Relaxed surfaces of Mg4CoIr6P6 (Im-3m)

Miller indices refer to the conventional cell with roughly a = 7.8 Å. A slab's termination, or an adsorbate's site, needn't be the most stable one. Unless it was free, the lattice is the bulk crystal's, which may come from another functional.

A (111) slab with O added as an adsorbate (8 Co, 48 Ir, 32 Mg, 1 O and 48 P atoms, net moment 7 μB), relaxed in RPBE with the first 95 atoms held:
137
Lattice="11.2839 0 0 0 19.5443 0 0 0 23.5333" pbc="T T F"
Co 0 -0.001 6.532
Mg 5.642 3.241 6.653
Mg 0 13.045 6.654
P 1.899 5.417 6.783
P 9.385 5.417 6.783
P 0 8.706 6.787
P 3.744 15.192 6.78
P 7.54 15.192 6.78
P 5.642 18.48 6.778
Ir 4.244 0.765 7.137
Ir 7.04 0.765 7.137
Ir 2.772 3.272 7.127
Ir 8.512 3.272 7.127
Mg 0 3.403 7.087
Mg 2.741 8.093 7.091
Mg 8.543 8.093 7.091
Mg 5.642 13.121 7.089
Ir 1.452 15.51 7.128
Ir 9.832 15.51 7.128
Mg 2.946 17.847 7.086
Mg 8.338 17.847 7.086
Ir 4.184 5.664 7.164
Ir 7.1 5.664 7.164
Ir 1.382 10.557 7.156
Ir 9.902 10.557 7.156
Ir 2.819 13.09 7.165
Ir 8.465 13.09 7.165
P 1.829 1.046 7.308
P 9.455 1.046 7.308
P 5.642 7.592 7.254
P 3.773 10.867 7.258
P 7.511 10.867 7.258
P 0 17.444 7.308
Co 0 6.511 8.363
Co 5.642 16.293 8.366
P 3.85 2.223 9.054
P 7.434 2.223 9.054
P 5.642 5.326 9.054
P 1.792 11.995 9.054
P 9.492 11.995 9.054
P 0 15.099 9.054
Mg 0 0 9.365
Ir 2.821 0 9.365
Mg 5.642 0 9.365
Ir 8.463 0 9.365
Ir 1.41 2.443 9.365
Ir 9.873 2.443 9.365
Mg 2.821 4.886 9.365
Mg 8.463 4.886 9.365
Ir 4.231 7.329 9.365
Ir 7.052 7.329 9.365
Mg 0 9.772 9.365
Ir 2.821 9.772 9.365
Mg 5.642 9.772 9.365
Ir 8.463 9.772 9.365
Ir 4.231 12.215 9.365
Ir 7.052 12.215 9.365
Mg 2.821 14.658 9.365
Mg 8.463 14.658 9.365
Ir 1.41 17.101 9.365
Ir 9.873 17.101 9.365
P 0 4.446 9.676
P 1.792 7.549 9.676
P 9.492 7.549 9.676
P 5.642 14.218 9.676
P 3.85 17.321 9.676
P 7.434 17.321 9.676
Co 5.642 3.257 10.517
Co 0 13.03 10.517
P 0 2.069 11.357
P 3.85 8.738 11.357
P 7.434 8.738 11.357
P 5.642 11.841 11.357
P 1.792 18.51 11.357
P 9.492 18.51 11.357
Mg 2.821 1.629 11.668
Mg 8.463 1.629 11.668
Ir 1.41 4.072 11.668
Ir 9.873 4.072 11.668
Mg 0 6.515 11.668
Ir 2.821 6.515 11.668
Mg 5.642 6.515 11.668
Ir 8.463 6.515 11.668
Ir 1.41 8.958 11.668
Ir 9.873 8.958 11.668
Mg 2.821 11.401 11.668
Mg 8.463 11.401 11.668
Ir 4.231 13.844 11.668
Ir 7.052 13.844 11.668
Mg 0 16.287 11.668
Ir 2.821 16.287 11.668
Mg 5.642 16.287 11.668
Ir 8.463 16.287 11.668
Ir 4.231 18.73 11.668
Ir 7.052 18.73 11.668
P 3.854 4.258 11.989
P 7.421 4.294 12.014
P 11.257 10.96 11.962
P 1.781 14.077 11.976
P 9.472 14.069 12.045
P 5.638 1.172 12.065
Co 5.853 9.889 12.607
Co 0.019 19.518 12.679
P 3.815 15.237 13.713
P 7.465 15.235 13.744
P 5.637 18.369 13.739
P 1.846 5.414 13.755
P 9.425 5.413 13.781
P 0.018 8.697 13.752
Ir 4.166 0.741 13.939
Ir 7.107 0.749 13.941
Ir 2.756 3.131 13.874
Ir 8.472 3.184 13.879
Ir 4.244 5.558 13.925
Ir 7.021 5.718 13.921
Mg 8.444 8.135 13.939
Mg 3.107 8.378 13.931
Ir 9.84 10.61 13.891
Ir 8.384 13.024 13.945
Ir 1.415 15.528 13.917
Ir 9.872 15.548 13.927
Mg 11.272 3.173 13.955
Ir 1.43 10.673 13.952
Mg 5.583 12.897 13.961
Ir 2.808 13.021 13.975
Mg 2.718 17.957 13.96
Mg 8.571 17.972 13.956
P 1.857 1.033 14.228
P 7.544 10.863 14.163
P 0.012 17.353 14.231
P 9.391 1.082 14.261
O 5.144 8.723 14.269
Mg 5.639 3.154 14.419
Mg 11.186 13.095 14.436
Co 5.632 16.27 14.498
P 5.534 7.205 14.739
P 3.006 11.31 15.422

A (111) slab with O added as an adsorbate (8 Co, 48 Ir, 32 Mg, 1 O and 48 P atoms, net moment 5.7 μB), relaxed in RPBE with the first 95 atoms held:
137
Lattice="11.2839 0 0 0 19.5443 0 0 0 23.5333" pbc="T T F"
Co 0 -0.001 6.532
Mg 5.642 3.241 6.653
Mg 0 13.045 6.654
P 1.899 5.417 6.783
P 9.385 5.417 6.783
P 0 8.706 6.787
P 3.744 15.192 6.78
P 7.54 15.192 6.78
P 5.642 18.48 6.778
Ir 4.244 0.765 7.137
Ir 7.04 0.765 7.137
Ir 2.772 3.272 7.127
Ir 8.512 3.272 7.127
Mg 0 3.403 7.087
Mg 2.741 8.093 7.091
Mg 8.543 8.093 7.091
Mg 5.642 13.121 7.089
Ir 1.452 15.51 7.128
Ir 9.832 15.51 7.128
Mg 2.946 17.847 7.086
Mg 8.338 17.847 7.086
Ir 4.184 5.664 7.164
Ir 7.1 5.664 7.164
Ir 1.382 10.557 7.156
Ir 9.902 10.557 7.156
Ir 2.819 13.09 7.165
Ir 8.465 13.09 7.165
P 1.829 1.046 7.308
P 9.455 1.046 7.308
P 5.642 7.592 7.254
P 3.773 10.867 7.258
P 7.511 10.867 7.258
P 0 17.444 7.308
Co 0 6.511 8.363
Co 5.642 16.293 8.366
P 3.85 2.223 9.054
P 7.434 2.223 9.054
P 5.642 5.326 9.054
P 1.792 11.995 9.054
P 9.492 11.995 9.054
P 0 15.099 9.054
Mg 0 0 9.365
Ir 2.821 0 9.365
Mg 5.642 0 9.365
Ir 8.463 0 9.365
Ir 1.41 2.443 9.365
Ir 9.873 2.443 9.365
Mg 2.821 4.886 9.365
Mg 8.463 4.886 9.365
Ir 4.231 7.329 9.365
Ir 7.052 7.329 9.365
Mg 0 9.772 9.365
Ir 2.821 9.772 9.365
Mg 5.642 9.772 9.365
Ir 8.463 9.772 9.365
Ir 4.231 12.215 9.365
Ir 7.052 12.215 9.365
Mg 2.821 14.658 9.365
Mg 8.463 14.658 9.365
Ir 1.41 17.101 9.365
Ir 9.873 17.101 9.365
P 0 4.446 9.676
P 1.792 7.549 9.676
P 9.492 7.549 9.676
P 5.642 14.218 9.676
P 3.85 17.321 9.676
P 7.434 17.321 9.676
Co 5.642 3.257 10.517
Co 0 13.03 10.517
P 0 2.069 11.357
P 3.85 8.738 11.357
P 7.434 8.738 11.357
P 5.642 11.841 11.357
P 1.792 18.51 11.357
P 9.492 18.51 11.357
Mg 2.821 1.629 11.668
Mg 8.463 1.629 11.668
Ir 1.41 4.072 11.668
Ir 9.873 4.072 11.668
Mg 0 6.515 11.668
Ir 2.821 6.515 11.668
Mg 5.642 6.515 11.668
Ir 8.463 6.515 11.668
Ir 1.41 8.958 11.668
Ir 9.873 8.958 11.668
Mg 2.821 11.401 11.668
Mg 8.463 11.401 11.668
Ir 4.231 13.844 11.668
Ir 7.052 13.844 11.668
Mg 0 16.287 11.668
Ir 2.821 16.287 11.668
Mg 5.642 16.287 11.668
Ir 8.463 16.287 11.668
Ir 4.231 18.73 11.668
Ir 7.052 18.73 11.668
P 3.863 4.307 12.022
P 7.421 4.307 12.022
P 0 10.95 12.037
P 1.788 14.033 11.994
P 9.496 14.033 11.994
P 5.642 1.168 12.069
Co 0 0.217 12.671
Co 5.642 9.758 12.698
P 3.827 15.231 13.714
P 7.457 15.231 13.714
P 5.642 18.378 13.728
P 1.871 5.446 13.776
P 9.412 5.446 13.776
P 0 8.678 13.785
Ir 4.166 0.751 13.929
Ir 7.118 0.751 13.929
Mg 0 3.229 13.944
Ir 2.857 3.246 13.888
Ir 8.427 3.246 13.888
Ir 4.268 5.771 13.893
Ir 7.016 5.771 13.893
Ir 1.478 10.586 13.897
Ir 9.806 10.586 13.897
Ir 2.927 12.957 13.914
Ir 8.357 12.957 13.914
Ir 1.408 15.364 13.941
Ir 9.876 15.364 13.941
Mg 2.321 18.07 13.933
Mg 8.963 18.07 13.933
Mg 2.88 8.173 13.958
Mg 8.404 8.173 13.958
Mg 5.642 12.894 13.962
P 1.886 1.197 14.24
P 9.398 1.197 14.24
P 5.642 7.632 14.23
P 3.77 10.82 14.236
P 7.514 10.82 14.236
Mg 5.642 3.239 14.412
Mg 0 12.924 14.434
O 0 18.376 14.424
Co 5.642 16.276 14.496
P 0 16.815 14.902

A (111) slab with O added as an adsorbate (8 Co, 48 Ir, 32 Mg, 1 O and 48 P atoms, net moment 5.1 μB), relaxed in RPBE with the first 95 atoms held:
137
Lattice="11.2839 0 0 0 19.5443 0 0 0 23.5333" pbc="T T F"
Co 0 -0.001 6.532
Mg 5.642 3.241 6.653
Mg 0 13.045 6.654
P 1.899 5.417 6.783
P 9.385 5.417 6.783
P 0 8.706 6.787
P 3.744 15.192 6.78
P 7.54 15.192 6.78
P 5.642 18.48 6.778
Ir 4.244 0.765 7.137
Ir 7.04 0.765 7.137
Ir 2.772 3.272 7.127
Ir 8.512 3.272 7.127
Mg 0 3.403 7.087
Mg 2.741 8.093 7.091
Mg 8.543 8.093 7.091
Mg 5.642 13.121 7.089
Ir 1.452 15.51 7.128
Ir 9.832 15.51 7.128
Mg 2.946 17.847 7.086
Mg 8.338 17.847 7.086
Ir 4.184 5.664 7.164
Ir 7.1 5.664 7.164
Ir 1.382 10.557 7.156
Ir 9.902 10.557 7.156
Ir 2.819 13.09 7.165
Ir 8.465 13.09 7.165
P 1.829 1.046 7.308
P 9.455 1.046 7.308
P 5.642 7.592 7.254
P 3.773 10.867 7.258
P 7.511 10.867 7.258
P 0 17.444 7.308
Co 0 6.511 8.363
Co 5.642 16.293 8.366
P 3.85 2.223 9.054
P 7.434 2.223 9.054
P 5.642 5.326 9.054
P 1.792 11.995 9.054
P 9.492 11.995 9.054
P 0 15.099 9.054
Mg 0 0 9.365
Ir 2.821 0 9.365
Mg 5.642 0 9.365
Ir 8.463 0 9.365
Ir 1.41 2.443 9.365
Ir 9.873 2.443 9.365
Mg 2.821 4.886 9.365
Mg 8.463 4.886 9.365
Ir 4.231 7.329 9.365
Ir 7.052 7.329 9.365
Mg 0 9.772 9.365
Ir 2.821 9.772 9.365
Mg 5.642 9.772 9.365
Ir 8.463 9.772 9.365
Ir 4.231 12.215 9.365
Ir 7.052 12.215 9.365
Mg 2.821 14.658 9.365
Mg 8.463 14.658 9.365
Ir 1.41 17.101 9.365
Ir 9.873 17.101 9.365
P 0 4.446 9.676
P 1.792 7.549 9.676
P 9.492 7.549 9.676
P 5.642 14.218 9.676
P 3.85 17.321 9.676
P 7.434 17.321 9.676
Co 5.642 3.257 10.517
Co 0 13.03 10.517
P 0 2.069 11.357
P 3.85 8.738 11.357
P 7.434 8.738 11.357
P 5.642 11.841 11.357
P 1.792 18.51 11.357
P 9.492 18.51 11.357
Mg 2.821 1.629 11.668
Mg 8.463 1.629 11.668
Ir 1.41 4.072 11.668
Ir 9.873 4.072 11.668
Mg 0 6.515 11.668
Ir 2.821 6.515 11.668
Mg 5.642 6.515 11.668
Ir 8.463 6.515 11.668
Ir 1.41 8.958 11.668
Ir 9.873 8.958 11.668
Mg 2.821 11.401 11.668
Mg 8.463 11.401 11.668
Ir 4.231 13.844 11.668
Ir 7.052 13.844 11.668
Mg 0 16.287 11.668
Ir 2.821 16.287 11.668
Mg 5.642 16.287 11.668
Ir 8.463 16.287 11.668
Ir 4.231 18.73 11.668
Ir 7.052 18.73 11.668
P 11.202 11.013 11.903
P 3.851 4.309 12.032
P 7.44 4.285 12.027
P 1.778 14.057 12.018
P 5.643 1.183 12.057
P 9.459 14.069 12.064
Co 5.85 9.691 12.601
Co 11.273 19.524 12.672
P 11.269 8.681 13.725
P 3.815 15.25 13.732
P 5.635 18.385 13.732
P 9.439 5.394 13.781
P 1.895 5.463 13.778
P 7.456 15.233 13.753
Ir 4.185 0.778 13.931
Ir 7.101 0.765 13.929
Ir 2.828 3.217 13.885
Ir 8.489 3.168 13.884
Ir 7.055 5.7 13.898
Ir 4.275 5.779 13.894
Ir 9.739 10.612 13.867
Ir 1.24 10.786 13.862
Ir 8.341 13.005 13.948
Ir 1.402 15.552 13.919
Ir 9.859 15.562 13.934
Mg 0.015 3.183 13.95
Mg 8.441 8.155 13.956
Mg 5.57 12.9 13.966
Ir 2.827 13.015 13.969
Mg 2.7 17.998 13.95
Mg 8.547 17.976 13.962
Mg 3.105 8.458 14.064
P 7.453 10.829 14.144
P 9.409 1.064 14.241
P 5.735 7.58 14.182
P 11.278 17.372 14.225
P 1.895 1.113 14.266
Mg 5.648 3.252 14.415
Mg 11.131 13.135 14.451
Co 5.635 16.293 14.51
P 3.047 11.077 15.088
O 3.991 9.87 15.392

A (111) slab (8 Co, 48 Ir, 32 Mg and 48 P atoms, net moment 6.5 μB), relaxed in RPBE with the first 95 atoms held:
136
Lattice="11.2839 0 0 0 19.5443 0 0 0 23.5333" pbc="T T F"
Co 0 -0.001 6.532
Mg 5.642 3.241 6.653
Mg 0 13.045 6.654
P 1.899 5.417 6.783
P 9.385 5.417 6.783
P 0 8.706 6.787
P 3.744 15.192 6.78
P 7.54 15.192 6.78
P 5.642 18.48 6.778
Ir 4.244 0.765 7.137
Ir 7.04 0.765 7.137
Ir 2.772 3.272 7.127
Ir 8.512 3.272 7.127
Mg 0 3.403 7.087
Mg 2.741 8.093 7.091
Mg 8.543 8.093 7.091
Mg 5.642 13.121 7.089
Ir 1.452 15.51 7.128
Ir 9.832 15.51 7.128
Mg 2.946 17.847 7.086
Mg 8.338 17.847 7.086
Ir 4.184 5.664 7.164
Ir 7.1 5.664 7.164
Ir 1.382 10.557 7.156
Ir 9.902 10.557 7.156
Ir 2.819 13.09 7.165
Ir 8.465 13.09 7.165
P 1.829 1.046 7.308
P 9.455 1.046 7.308
P 5.642 7.592 7.254
P 3.773 10.867 7.258
P 7.511 10.867 7.258
P 0 17.444 7.308
Co 0 6.511 8.363
Co 5.642 16.293 8.366
P 3.85 2.223 9.054
P 7.434 2.223 9.054
P 5.642 5.326 9.054
P 1.792 11.995 9.054
P 9.492 11.995 9.054
P 0 15.099 9.054
Mg 0 0 9.365
Ir 2.821 0 9.365
Mg 5.642 0 9.365
Ir 8.463 0 9.365
Ir 1.41 2.443 9.365
Ir 9.873 2.443 9.365
Mg 2.821 4.886 9.365
Mg 8.463 4.886 9.365
Ir 4.231 7.329 9.365
Ir 7.052 7.329 9.365
Mg 0 9.772 9.365
Ir 2.821 9.772 9.365
Mg 5.642 9.772 9.365
Ir 8.463 9.772 9.365
Ir 4.231 12.215 9.365
Ir 7.052 12.215 9.365
Mg 2.821 14.658 9.365
Mg 8.463 14.658 9.365
Ir 1.41 17.101 9.365
Ir 9.873 17.101 9.365
P 0 4.446 9.676
P 1.792 7.549 9.676
P 9.492 7.549 9.676
P 5.642 14.218 9.676
P 3.85 17.321 9.676
P 7.434 17.321 9.676
Co 5.642 3.257 10.517
Co 0 13.03 10.517
P 0 2.069 11.357
P 3.85 8.738 11.357
P 7.434 8.738 11.357
P 5.642 11.841 11.357
P 1.792 18.51 11.357
P 9.492 18.51 11.357
Mg 2.821 1.629 11.668
Mg 8.463 1.629 11.668
Ir 1.41 4.072 11.668
Ir 9.873 4.072 11.668
Mg 0 6.515 11.668
Ir 2.821 6.515 11.668
Mg 5.642 6.515 11.668
Ir 8.463 6.515 11.668
Ir 1.41 8.958 11.668
Ir 9.873 8.958 11.668
Mg 2.821 11.401 11.668
Mg 8.463 11.401 11.668
Ir 4.231 13.844 11.668
Ir 7.052 13.844 11.668
Mg 0 16.287 11.668
Ir 2.821 16.287 11.668
Mg 5.642 16.287 11.668
Ir 8.463 16.287 11.668
Ir 4.231 18.73 11.668
Ir 7.052 18.73 11.668
P 3.848 4.294 12.037
P 7.436 4.294 12.036
P 0 10.962 12.028
P 5.642 1.178 12.062
P 1.797 14.065 12.054
P 9.486 14.066 12.054
Co 5.641 9.778 12.676
Co 0 19.538 12.673
P 3.816 15.243 13.735
P 7.467 15.242 13.736
P 5.641 18.383 13.737
P 1.865 5.424 13.783
P 9.418 5.423 13.784
P -0.001 8.689 13.782
Ir 4.179 0.766 13.932
Ir 7.103 0.766 13.932
Ir 2.811 3.193 13.888
Ir 8.472 3.193 13.888
Ir 4.257 5.74 13.898
Ir 7.026 5.741 13.897
Mg 2.89 8.188 13.948
Mg 8.396 8.187 13.947
Ir 1.464 10.617 13.886
Ir 9.818 10.617 13.886
Ir 2.88 13.014 13.93
Ir 8.402 13.014 13.93
Ir 1.4 15.535 13.92
Ir 9.882 15.536 13.921
Mg -0.001 3.183 13.95
Mg 5.642 12.897 13.952
Mg 2.707 17.977 13.954
Mg 8.576 17.977 13.954
P 1.88 1.087 14.244
P 9.402 1.087 14.245
P 5.641 7.595 14.242
P 3.755 10.862 14.242
P 7.528 10.862 14.244
P -0.001 17.372 14.247
Mg 5.642 3.243 14.411
Mg 11.282 13.047 14.415
Co 5.641 16.287 14.512

A (111) slab with CO added as an adsorbate (1 C, 8 Co, 48 Ir, 32 Mg, 1 O and 48 P atoms, net moment 6.3 μB), relaxed in RPBE with the first 95 atoms held:
138
Lattice="11.2839 0 0 0 19.5443 0 0 0 23.5333" pbc="T T F"
Co 0 -0.001 6.532
Mg 5.642 3.241 6.653
Mg 0 13.045 6.654
P 1.899 5.417 6.783
P 9.385 5.417 6.783
P 0 8.706 6.787
P 3.744 15.192 6.78
P 7.54 15.192 6.78
P 5.642 18.48 6.778
Ir 4.244 0.765 7.137
Ir 7.04 0.765 7.137
Ir 2.772 3.272 7.127
Ir 8.512 3.272 7.127
Mg 0 3.403 7.087
Mg 2.741 8.093 7.091
Mg 8.543 8.093 7.091
Mg 5.642 13.121 7.089
Ir 1.452 15.51 7.128
Ir 9.832 15.51 7.128
Mg 2.946 17.847 7.086
Mg 8.338 17.847 7.086
Ir 4.184 5.664 7.164
Ir 7.1 5.664 7.164
Ir 1.382 10.557 7.156
Ir 9.902 10.557 7.156
Ir 2.819 13.09 7.165
Ir 8.465 13.09 7.165
P 1.829 1.046 7.308
P 9.455 1.046 7.308
P 5.642 7.592 7.254
P 3.773 10.867 7.258
P 7.511 10.867 7.258
P 0 17.444 7.308
Co 0 6.511 8.363
Co 5.642 16.293 8.366
P 3.85 2.223 9.054
P 7.434 2.223 9.054
P 5.642 5.326 9.054
P 1.792 11.995 9.054
P 9.492 11.995 9.054
P 0 15.099 9.054
Mg 0 0 9.365
Ir 2.821 0 9.365
Mg 5.642 0 9.365
Ir 8.463 0 9.365
Ir 1.41 2.443 9.365
Ir 9.873 2.443 9.365
Mg 2.821 4.886 9.365
Mg 8.463 4.886 9.365
Ir 4.231 7.329 9.365
Ir 7.052 7.329 9.365
Mg 0 9.772 9.365
Ir 2.821 9.772 9.365
Mg 5.642 9.772 9.365
Ir 8.463 9.772 9.365
Ir 4.231 12.215 9.365
Ir 7.052 12.215 9.365
Mg 2.821 14.658 9.365
Mg 8.463 14.658 9.365
Ir 1.41 17.101 9.365
Ir 9.873 17.101 9.365
P 0 4.446 9.676
P 1.792 7.549 9.676
P 9.492 7.549 9.676
P 5.642 14.218 9.676
P 3.85 17.321 9.676
P 7.434 17.321 9.676
Co 5.642 3.257 10.517
Co 0 13.03 10.517
P 0 2.069 11.357
P 3.85 8.738 11.357
P 7.434 8.738 11.357
P 5.642 11.841 11.357
P 1.792 18.51 11.357
P 9.492 18.51 11.357
Mg 2.821 1.629 11.668
Mg 8.463 1.629 11.668
Ir 1.41 4.072 11.668
Ir 9.873 4.072 11.668
Mg 0 6.515 11.668
Ir 2.821 6.515 11.668
Mg 5.642 6.515 11.668
Ir 8.463 6.515 11.668
Ir 1.41 8.958 11.668
Ir 9.873 8.958 11.668
Mg 2.821 11.401 11.668
Mg 8.463 11.401 11.668
Ir 4.231 13.844 11.668
Ir 7.052 13.844 11.668
Mg 0 16.287 11.668
Ir 2.821 16.287 11.668
Mg 5.642 16.287 11.668
Ir 8.463 16.287 11.668
Ir 4.231 18.73 11.668
Ir 7.052 18.73 11.668
P 3.844 4.296 12.04
P 7.435 4.295 12.034
P 11.276 10.984 12.015
P 1.795 14.071 12.04
P 9.462 14.06 12.034
P 5.641 1.183 12.054
Co 5.7 9.781 12.645
Co 11.27 19.532 12.676
P 3.792 15.252 13.745
P 7.403 15.307 13.684
P 5.623 18.405 13.737
P 1.861 5.444 13.778
P 9.419 5.419 13.784
P 11.239 8.737 13.782
Ir 9.758 10.654 13.835
Ir 4.17 0.783 13.924
Ir 7.096 0.773 13.93
Ir 2.798 3.205 13.895
Ir 8.471 3.193 13.889
Ir 4.253 5.745 13.9
Ir 7.026 5.736 13.899
Mg 2.903 8.211 13.939
Ir 1.427 10.637 13.883
Ir 2.85 13.03 13.928
Ir 1.383 15.549 13.915
Ir 9.853 15.526 13.914
Mg 11.279 3.187 13.953
Mg 8.428 8.147 13.969
Mg 5.595 12.876 13.965
Mg 2.699 17.986 13.951
Mg 8.569 17.992 13.953
P 7.467 10.745 14.143
P 9.396 1.088 14.248
P 5.647 7.588 14.245
Ir 8.288 13.118 14.222
P 11.253 17.37 14.221
P 1.873 1.094 14.25
P 3.717 10.883 14.271
Mg 5.634 3.248 14.413
Mg 11.267 13.061 14.366
Co 5.601 16.324 14.515
C 8.426 13.132 16.074
O 8.485 13.177 17.24

A (111) slab with CO added as an adsorbate (1 C, 8 Co, 48 Ir, 32 Mg, 1 O and 48 P atoms, net moment 5.6 μB), relaxed in RPBE with the first 95 atoms held:
138
Lattice="11.2839 0 0 0 19.5443 0 0 0 23.5333" pbc="T T F"
Co 0 -0.001 6.532
Mg 5.642 3.241 6.653
Mg 0 13.045 6.654
P 1.899 5.417 6.783
P 9.385 5.417 6.783
P 0 8.706 6.787
P 3.744 15.192 6.78
P 7.54 15.192 6.78
P 5.642 18.48 6.778
Ir 4.244 0.765 7.137
Ir 7.04 0.765 7.137
Ir 2.772 3.272 7.127
Ir 8.512 3.272 7.127
Mg 0 3.403 7.087
Mg 2.741 8.093 7.091
Mg 8.543 8.093 7.091
Mg 5.642 13.121 7.089
Ir 1.452 15.51 7.128
Ir 9.832 15.51 7.128
Mg 2.946 17.847 7.086
Mg 8.338 17.847 7.086
Ir 4.184 5.664 7.164
Ir 7.1 5.664 7.164
Ir 1.382 10.557 7.156
Ir 9.902 10.557 7.156
Ir 2.819 13.09 7.165
Ir 8.465 13.09 7.165
P 1.829 1.046 7.308
P 9.455 1.046 7.308
P 5.642 7.592 7.254
P 3.773 10.867 7.258
P 7.511 10.867 7.258
P 0 17.444 7.308
Co 0 6.511 8.363
Co 5.642 16.293 8.366
P 3.85 2.223 9.054
P 7.434 2.223 9.054
P 5.642 5.326 9.054
P 1.792 11.995 9.054
P 9.492 11.995 9.054
P 0 15.099 9.054
Mg 0 0 9.365
Ir 2.821 0 9.365
Mg 5.642 0 9.365
Ir 8.463 0 9.365
Ir 1.41 2.443 9.365
Ir 9.873 2.443 9.365
Mg 2.821 4.886 9.365
Mg 8.463 4.886 9.365
Ir 4.231 7.329 9.365
Ir 7.052 7.329 9.365
Mg 0 9.772 9.365
Ir 2.821 9.772 9.365
Mg 5.642 9.772 9.365
Ir 8.463 9.772 9.365
Ir 4.231 12.215 9.365
Ir 7.052 12.215 9.365
Mg 2.821 14.658 9.365
Mg 8.463 14.658 9.365
Ir 1.41 17.101 9.365
Ir 9.873 17.101 9.365
P 0 4.446 9.676
P 1.792 7.549 9.676
P 9.492 7.549 9.676
P 5.642 14.218 9.676
P 3.85 17.321 9.676
P 7.434 17.321 9.676
Co 5.642 3.257 10.517
Co 0 13.03 10.517
P 0 2.069 11.357
P 3.85 8.738 11.357
P 7.434 8.738 11.357
P 5.642 11.841 11.357
P 1.792 18.51 11.357
P 9.492 18.51 11.357
Mg 2.821 1.629 11.668
Mg 8.463 1.629 11.668
Ir 1.41 4.072 11.668
Ir 9.873 4.072 11.668
Mg 0 6.515 11.668
Ir 2.821 6.515 11.668
Mg 5.642 6.515 11.668
Ir 8.463 6.515 11.668
Ir 1.41 8.958 11.668
Ir 9.873 8.958 11.668
Mg 2.821 11.401 11.668
Mg 8.463 11.401 11.668
Ir 4.231 13.844 11.668
Ir 7.052 13.844 11.668
Mg 0 16.287 11.668
Ir 2.821 16.287 11.668
Mg 5.642 16.287 11.668
Ir 8.463 16.287 11.668
Ir 4.231 18.73 11.668
Ir 7.052 18.73 11.668
P 3.849 4.292 12.041
P 7.435 4.291 12.041
P 0 10.966 12.033
P 5.642 1.168 12.056
P 1.801 14.072 12.053
P 9.482 14.072 12.053
Co 5.642 9.782 12.669
Co -0.001 19.532 12.666
P 1.866 5.419 13.781
P 9.418 5.418 13.783
P 0.001 8.696 13.777
P 3.82 15.26 13.765
P 7.467 15.258 13.769
P 5.642 18.366 13.769
Ir 4.185 0.764 13.924
Ir 7.098 0.764 13.923
Ir 2.81 3.186 13.889
Ir 8.474 3.186 13.889
Ir 4.257 5.743 13.897
Ir 7.027 5.742 13.896
Mg 2.898 8.199 13.949
Mg 8.388 8.198 13.949
Ir 1.469 10.622 13.887
Ir 9.816 10.622 13.887
Ir 2.877 13.025 13.921
Ir 8.407 13.024 13.922
Ir 1.399 15.54 13.913
Ir 9.887 15.54 13.912
Mg 0 3.16 13.952
Mg 5.643 13.039 14.014
Mg 2.796 17.927 14.008
Mg 8.481 17.923 14.01
P 1.887 1.068 14.233
P 9.396 1.066 14.233
P 5.642 7.599 14.236
P 3.767 10.879 14.226
P 7.518 10.878 14.227
P 0 17.39 14.214
Mg 5.642 3.24 14.421
Mg 0 13.051 14.435
Co 5.644 16.278 14.593
C 5.65 16.271 16.38
O 5.651 16.271 17.544
